Relaxed surfaces of Th2Ca2AsSe3 (I4/mmm)

Miller indices refer to the conventional cell with roughly a = 5.9 Å, c = 11.9 Å. A slab's termination, or an adsorbate's site, needn't be the most stable one. Unless it was free, the lattice is the bulk crystal's, which may come from another functional.

A (001) slab (3 As, 6 Ca, 9 Se and 6 Th atoms), relaxed in r2SCAN+rVV10 with the first 8 atoms held:
24
Lattice="5.9198 0 0 0 5.9198 0 0 0 30.5095" pbc="T T F"
Ca 0 0 13.814
Se 2.96 0 13.784
Se 0 2.96 13.784
Ca 2.96 2.96 13.754
As 0 0 16.756
Th 2.96 0 16.756
Th 0 2.96 16.756
Se 2.96 2.96 16.756
Se 2.96 0 7.754
Se 0 2.96 7.754
Ca 0 0 7.94
Ca 2.96 2.96 7.944
Se 0 0 10.839
Th 2.96 0 10.799
Th 0 2.96 10.799
As 2.96 2.96 10.819
Ca 0 0 19.737
Se 2.96 0 19.694
Se 0 2.96 19.694
Ca 2.96 2.96 19.807
Th 2.96 0 22.551
Th 0 2.96 22.551
Se 0 0 22.773
As 2.96 2.96 22.875

A (100) slab (4 As, 8 Ca, 12 Se and 8 Th atoms), relaxed in r2SCAN+rVV10:
32
Lattice="5.9198 0 0 0 11.8876 0 0 0 24.4997" pbc="T T F"
As 0 0 7.648
Se 0 5.944 7.662
Se 2.96 2.986 7.755
Se 2.96 8.902 7.755
Ca 0 2.93 7.904
Ca 0 8.958 7.904
Th 2.96 0 7.954
Th 2.96 5.944 8.038
Th 0 0 10.698
Th 0 5.944 10.714
Se 2.96 0 10.821
Se 0 2.971 10.788
Ca 2.96 2.989 10.752
Se 0 8.917 10.788
Ca 2.96 8.898 10.752
As 2.96 5.944 10.855
As 0 0 13.645
Ca 0 2.954 13.748
Se 2.96 2.973 13.712
Se 0 5.944 13.679
Ca 0 8.933 13.748
Se 2.96 8.915 13.712
Th 2.96 0 13.786
Th 2.96 5.944 13.802
Th 0 0 16.462
Th 0 5.944 16.546
Ca 2.96 3.014 16.596
Ca 2.96 8.874 16.596
Se 0 2.958 16.744
Se 0 8.93 16.744
Se 2.96 0 16.837
As 2.96 5.944 16.852

A (301) slab (12 As, 24 Ca, 36 Se and 24 Th atoms), relaxed in r2SCAN+rVV10:
96
Lattice="5.9198 0 0 0 36.1508 0 0 0 27.2998" pbc="T T F"
Se 2.96 0.631 7.674
Th 0 0.713 8.059
Se 2.96 21.682 8.135
Se 0 3.53 8.25
Ca 2.96 3.513 8.403
Ca 0 21.788 8.352
As 2.96 6.432 8.629
As 0 24.595 8.619
Th 0 6.392 8.932
Th 2.96 24.488 8.907
Se 0 9.335 9.216
Se 2.96 27.448 9.232
Ca 2.96 9.253 9.369
Ca 0 27.384 9.396
Se 2.96 12.234 9.621
Se 0 30.347 9.652
Th 0 12.17 9.99
Th 2.96 30.285 10.03
Se 0 15.107 10.2
Se 2.96 33.193 10.219
Ca 2.96 15.129 10.363
Ca 0 33.194 10.451
Th 2.96 0 10.608
As 2.96 18.017 10.591
As 0 36.119 10.772
Th 0 17.977 10.884
Ca 2.96 20.925 11.015
Se 0 20.969 11.136
Ca 0 2.915 11.185
Se 2.96 2.94 11.227
Th 2.96 5.889 11.63
Th 0 23.968 11.614
Se 2.96 23.928 11.711
Se 0 5.862 11.751
Ca 0 8.823 12.177
Se 2.96 8.795 12.214
Se 0 26.886 12.224
Ca 2.96 26.908 12.187
Th 2.96 11.73 12.634
Th 0 29.824 12.664
As 0 11.714 12.769
As 2.96 29.799 12.799
Ca 0 14.637 13.167
Se 2.96 14.644 13.2
Ca 2.96 32.721 13.206
Se 0 32.725 13.3
Th 2.96 17.594 13.597
Se 2.96 35.673 13.567
Se 0 17.584 13.733
Th 0 35.663 13.703
Se 2.96 20.532 14
Se 0 2.462 14.099
Ca 2.96 2.469 14.133
Ca 0 20.536 14.094
As 2.96 5.392 14.531
As 0 23.458 14.501
Th 2.96 23.433 14.636
Th 0 5.376 14.666
Se 0 8.311 15.086
Ca 2.96 8.283 15.123
Ca 0 26.349 15.113
Se 2.96 26.371 15.075
Se 2.96 11.244 15.549
Se 0 29.328 15.588
Th 0 11.217 15.67
Th 2.96 29.289 15.685
Se 0 14.166 16.073
Ca 2.96 14.191 16.115
Se 2.96 32.287 16.163
Ca 0 32.332 16.285
Th 2.96 35.28 16.416
As 2.96 17.138 16.528
Th 0 17.106 16.692
As 0 35.239 16.709
Ca 2.96 20.063 16.849
Ca 0 1.977 16.937
Se 2.96 1.999 17.099
Se 0 20.064 17.081
Th 2.96 4.936 17.31
Th 0 22.972 17.27
Se 2.96 22.91 17.648
Se 0 4.872 17.678
Ca 0 7.853 17.931
Ca 2.96 25.872 17.903
Se 2.96 7.771 18.084
Se 0 25.808 18.067
Th 2.96 10.713 18.368
Th 0 28.769 18.393
As 0 10.674 18.671
As 2.96 28.662 18.681
Ca 0 13.593 18.897
Ca 2.96 31.469 18.948
Se 2.96 13.576 19.05
Th 2.96 16.393 19.241
Se 0 31.575 19.165
Se 0 16.475 19.626

A (301) slab (6 As, 12 Ca, 18 Se and 12 Th atoms), relaxed in r2SCAN+rVV10 with the first 20 atoms held:
48
Lattice="5.9198 0 0 -2.9599 18.0754 0 0 0 26.8132" pbc="T T F"
Ca 0 2.902 11.212
Se 2.96 2.932 11.217
Se 0 5.864 11.703
Th 2.96 5.864 11.703
Ca 0 8.825 12.195
Se 2.96 8.795 12.19
As 0 11.727 12.677
Th 2.96 11.727 12.677
Ca 0 14.629 13.158
Se 2.96 14.659 13.163
Se 0 17.591 13.65
Th 2.96 17.591 13.65
Se 0 2.447 14.137
Ca 2.96 2.477 14.141
Th 0 5.379 14.623
As 2.96 5.379 14.623
Se 0 8.311 15.11
Ca 2.96 8.281 15.105
Th 0 11.242 15.597
Se 2.96 11.242 15.597
Se 2.96 0.625 7.696
Th 0.001 0.703 8.049
Se 0 3.525 8.262
Ca 2.96 3.508 8.405
As 2.96 6.42 8.669
Th 0 6.389 8.916
Se 0 9.334 9.2
Ca 2.96 9.249 9.359
Se 2.96 12.229 9.629
Th 0 12.196 9.938
Se 0 15.108 10.168
Ca 2.96 15.119 10.343
Th 0.001 18.064 10.644
As 2.961 18.043 10.751
Se 0 14.214 16.1
Ca 2.96 14.25 16.199
Th 0 17.185 16.458
As 2.96 17.148 16.682
Ca 0 1.953 16.963
Se 2.96 1.98 17.133
Th 2.96 4.914 17.369
Se 0 4.854 17.667
Ca 0.001 7.821 17.931
Se 2.961 7.756 18.087
Th 2.961 10.716 18.384
As 0.001 10.625 18.623
Ca 0 13.428 18.889
Se 2.96 13.535 19.102

A (101) slab (3 As, 6 Ca, 9 Se and 6 Th atoms), relaxed in r2SCAN+rVV10 with the first 8 atoms held:
24
Lattice="5.9198 0 0 -2.9599 6.64 0 0 0 30.1926" pbc="T T F"
Se 0 5.321 13.109
Th 2.96 5.321 13.109
Se 0 1.341 14.434
Ca 2.96 1.368 14.447
Th 0 4.001 15.759
As 2.96 4.001 15.759
Se 2.96 0.021 17.083
Ca 2.96 6.635 17.07
Se 2.96 1.411 7.707
Th 0 1.375 8.085
Se 0 3.994 9.099
Ca 2.96 3.924 9.246
Th 2.96 0.016 10.386
As 2.96 6.596 10.487
Ca 0 2.625 11.762
Se 2.96 2.636 11.821
Se 0 2.692 18.371
Th 2.96 2.673 18.42
Se 2.96 5.367 19.733
Ca 0 5.37 19.832
Th 0 1.481 20.939
As 2.96 1.325 21.148
Ca 2.96 3.909 22.225
Se 0 3.941 22.461

A (101) slab (6 As, 12 Ca, 18 Se and 12 Th atoms), relaxed in r2SCAN+rVV10:
48
Lattice="5.9198 0 0 0 13.28 0 0 0 31.5174" pbc="T T F"
Se 2.96 1.472 7.696
Th 0 1.423 8.077
Se 0 4.036 9.119
Se 2.96 10.656 9.054
Ca 2.96 3.965 9.269
Ca 0 10.693 9.285
Th 2.96 0.009 10.33
As 2.96 6.632 10.374
As 0 0.006 10.486
Th 0 6.537 10.608
Ca 2.96 9.263 11.639
Ca 0 2.638 11.779
Se 2.96 2.643 11.825
Se 0 9.267 11.79
Th 2.96 5.325 13.112
Th 0 11.965 13.088
Se 2.96 11.961 13.057
Se 0 5.308 13.172
Se 0 1.344 14.447
Ca 2.96 1.365 14.449
Se 2.96 7.994 14.398
Ca 0 8.006 14.46
Th 2.96 10.642 15.743
As 0 10.653 15.743
Th 0 4.001 15.774
As 2.96 3.99 15.774
Se 2.96 0.018 17.07
Se 0 6.649 17.119
Ca 2.96 6.636 17.057
Ca 0 13.277 17.068
Se 2.96 9.334 18.345
Th 2.96 2.678 18.43
Th 0 9.318 18.405
Se 0 2.681 18.461
Se 2.96 5.375 19.728
Se 0 12 19.693
Ca 2.96 12.004 19.739
Ca 0 5.379 19.878
Th 2.96 8.105 20.909
As 2.96 1.356 21.032
As 0 8.011 21.144
Th 0 1.354 21.188
Ca 2.96 3.95 22.232
Ca 0 10.677 22.248
Se 2.96 10.606 22.398
Se 0 3.986 22.463
Th 2.96 13.22 23.44
Se 0 13.171 23.822

A (312) slab (6 As, 12 Ca, 18 Se and 12 Th atoms), relaxed in r2SCAN+rVV10 with the first 20 atoms held:
48
Lattice="7.2699 0 0 -2.3711 16.0466 0 0 0 26.3333" pbc="T T F"
Th 6.065 0.368 11.381
Ca 0.044 4.394 11.39
Th 1.244 8.391 11.381
Ca 2.444 12.388 11.372
Se 1.225 1.828 12.274
As 2.449 5.839 12.274
Se 3.674 9.851 12.274
Se 4.899 13.863 12.274
Th 3.654 3.288 13.167
Ca 4.855 7.285 13.158
Th -1.166 11.311 13.167
Ca 0.083 15.337 13.176
As 4.86 0.736 14.059
Se 6.084 4.747 14.059
Se 0.039 8.759 14.059
Se 1.264 12.771 14.059
Ca -0.005 2.181 14.943
Th 1.244 6.207 14.952
Ca 2.493 10.234 14.961
Th 3.694 14.231 14.952
Ca 2.629 14.689 8.026
Th 6.245 2.335 8.169
As -2.15 15.947 8.616
Se 1.268 3.941 8.739
Se 3.737 12.114 8.69
Se 2.564 7.992 8.789
Ca 2.536 1.421 9.573
Ca 4.842 9.543 9.588
Th 3.567 5.504 9.707
Th -1.204 13.436 9.709
As 0.04 10.911 10.438
Se 6.053 6.941 10.48
Se 4.872 2.966 10.558
Se 1.262 14.903 10.556
Se 3.693 7.603 15.847
As 4.908 11.693 15.758
Se 2.473 3.656 15.921
Se -1.135 15.703 15.855
Th 3.76 1.075 16.631
Ca 0.031 13.164 16.625
Ca 5.094 5.069 16.784
Th -1.229 9.193 16.778
Se 5.946 2.509 17.563
As 0.087 6.75 17.597
Se 1.165 10.698 17.62
Se 2.37 14.583 17.68
Th 3.604 11.991 18.183
Ca 2.411 8.249 18.362

A (105) slab (10 As, 20 Ca, 30 Se and 20 Th atoms), relaxed in r2SCAN+rVV10:
80
Lattice="5.9198 0 0 0 31.8971 0 0 0 26.6512" pbc="T T F"
Se 2.96 2.698 7.672
Th 0 2.483 8.005
Se 0 9.273 8.313
Se 2.96 25.173 8.342
Ca 2.96 9.191 8.511
Ca 0 25.125 8.545
As 0 31.697 8.732
As 2.96 15.928 8.77
Th 2.96 0.059 9.027
Th 0 15.817 9.123
Se 2.96 6.529 9.385
Se 0 22.455 9.456
Ca 0 6.664 9.572
Ca 2.96 22.557 9.597
Se 0 13.174 10.04
Se 2.96 29.156 10.004
Th 2.96 13.329 10.178
Th 0 29.199 10.174
Ca 2.96 3.831 10.479
Se 0 3.853 10.496
Se 2.96 19.843 10.589
Ca 0 19.881 10.762
Th 0 10.441 11.047
As 2.96 10.474 11.059
As 0 26.411 11.091
Th 2.96 26.386 11.054
Ca 0 1.076 11.56
Ca 2.96 17.086 11.575
Se 2.96 1.092 11.676
Se 0 17.068 11.679
Th 2.96 7.68 12.196
Se 0 7.745 12.26
Th 0 23.682 12.254
Se 2.96 23.68 12.294
Ca 0 14.342 12.823
Se 2.96 14.331 12.844
Se 0 30.27 12.827
Ca 2.96 30.277 12.815
As 2.96 4.912 13.232
Th 0 4.966 13.256
Th 2.96 20.906 13.395
As 0 20.96 13.419
Se 0 11.541 13.807
Ca 2.96 11.53 13.828
Ca 0 27.492 13.836
Se 2.96 27.5 13.825
Se 0 2.192 14.357
Th 2.96 2.19 14.398
Se 2.96 18.127 14.391
Th 0 18.193 14.456
Se 2.96 8.804 14.973
Se 0 24.781 14.975
Ca 0 8.786 15.076
Ca 2.96 24.796 15.091
As 0 15.398 15.592
Th 2.96 15.431 15.604
Th 0 31.383 15.597
As 2.96 31.358 15.56
Ca 2.96 5.991 15.889
Se 0 6.029 16.063
Ca 0 22.041 16.172
Se 2.96 22.02 16.155
Th 0 12.543 16.473
Th 2.96 28.571 16.478
Se 2.96 12.698 16.611
Se 0 28.613 16.648
Ca 0 3.315 17.054
Ca 2.96 19.209 17.079
Se 2.96 3.417 17.196
Se 0 19.344 17.266
Th 2.96 10.055 17.528
Th 0 25.813 17.624
As 0 9.944 17.881
As 2.96 26.072 17.919
Ca 2.96 0.747 18.106
Ca 0 16.681 18.14
Se 0 0.699 18.309
Se 2.96 16.599 18.338
Th 2.96 23.389 18.646
Se 0 23.174 18.979

A (211) slab (4 As, 8 Ca, 12 Se and 8 Th atoms), relaxed in r2SCAN+rVV10 with the first 12 atoms held:
32
Lattice="7.2699 0 0 0.0391 11.0877 0 0 0 25.3104" pbc="T T F"
Ca 0.044 4.77 11.047
Se 3.674 10.298 11.04
Th 6.065 0.794 11.686
As 2.449 6.338 11.686
Se 1.225 2.379 12.332
Ca 4.855 7.907 12.326
Th 3.654 3.964 12.978
Se 0.039 9.507 12.978
Ca 2.454 0.02 13.631
Se 6.084 5.548 13.624
As 4.86 1.589 14.27
Th 1.244 7.133 14.27
Se 2.619 7.948 7.868
Th 6.188 2.343 8.139
Se 1.25 3.938 8.471
Ca 4.896 9.56 8.522
As 0.112 11.057 9.008
Th 3.572 5.595 9.177
Ca 2.467 1.588 9.716
Se 6.059 7.128 9.73
Th 1.239 8.694 10.344
Se 4.862 3.222 10.451
Se 3.713 8.637 14.931
Ca 7.268 3.189 15.014
Se 2.476 4.752 15.633
Th 6.119 10.304 15.589
Se 1.2 0.844 16.22
Ca 5.1 6.267 16.282
Th 3.76 2.311 16.732
As 0.113 8.036 16.824
Ca 2.457 9.636 17.337
Se 5.919 3.845 17.535

A (314) slab (7 As, 14 Ca, 21 Se and 14 Th atoms), relaxed in r2SCAN+rVV10 with the first 20 atoms held:
56
Lattice="7.2699 0 0 -2.4494 18.0888 0 0 0 28.2757" pbc="T T F"
As 2.449 5.159 12.546
Ca -0.005 9.688 12.53
Se 4.86 14.204 12.546
Ca 4.904 0.631 12.562
Th 1.244 2.574 13.338
Se 6.084 7.097 13.338
Th 3.654 11.619 13.338
Se 1.225 16.141 13.338
Ca 4.855 4.518 14.114
Se 2.449 9.034 14.13
Ca 0.044 13.55 14.146
As -2.41 18.078 14.13
Se 3.674 1.927 14.922
Th 1.244 6.449 14.922
Se -1.186 10.971 14.922
Th 3.654 15.494 14.922
Se 0.039 3.864 15.714
Ca 4.904 8.38 15.73
As 2.449 12.909 15.714
Ca -0.005 17.437 15.698
Ca 4.691 15.935 7.981
Se 3.624 13.391 8.575
Th 1.124 17.902 8.931
As -0.066 15.376 9.202
Ca 2.534 10.913 9.558
Se 1.302 8.391 10.157
Se 3.625 17.423 10.171
Th -1.334 12.935 10.274
Th 3.792 3.902 10.407
As 4.912 10.26 10.92
Ca 2.344 14.815 10.895
Se 2.425 1.364 10.981
Ca -0.007 5.929 10.966
Th 3.662 7.702 11.683
Th -1.167 16.796 11.699
Se 6.131 3.244 11.762
Se 1.19 12.254 11.751
Se 3.704 5.788 16.494
Se -1.21 14.834 16.486
Th 6.1 1.209 16.555
Th 1.192 10.387 16.604
Ca 4.902 12.242 17.191
As 0.098 7.732 17.297
Se 2.396 16.735 17.321
Ca 2.571 3.166 17.419
Th 1.155 14.167 17.834
Se 1.257 0.623 18.059
Se 3.652 9.74 18.107
Th 6.126 5.218 18.201
Ca 2.557 7.041 18.827
As 5.039 2.608 18.86
Se -0.056 11.813 18.994
Th -1.179 9.147 19.351
Se 1.295 4.588 19.67
Ca 0.166 2.1 20.123
Se 4.965 6.75 20.408
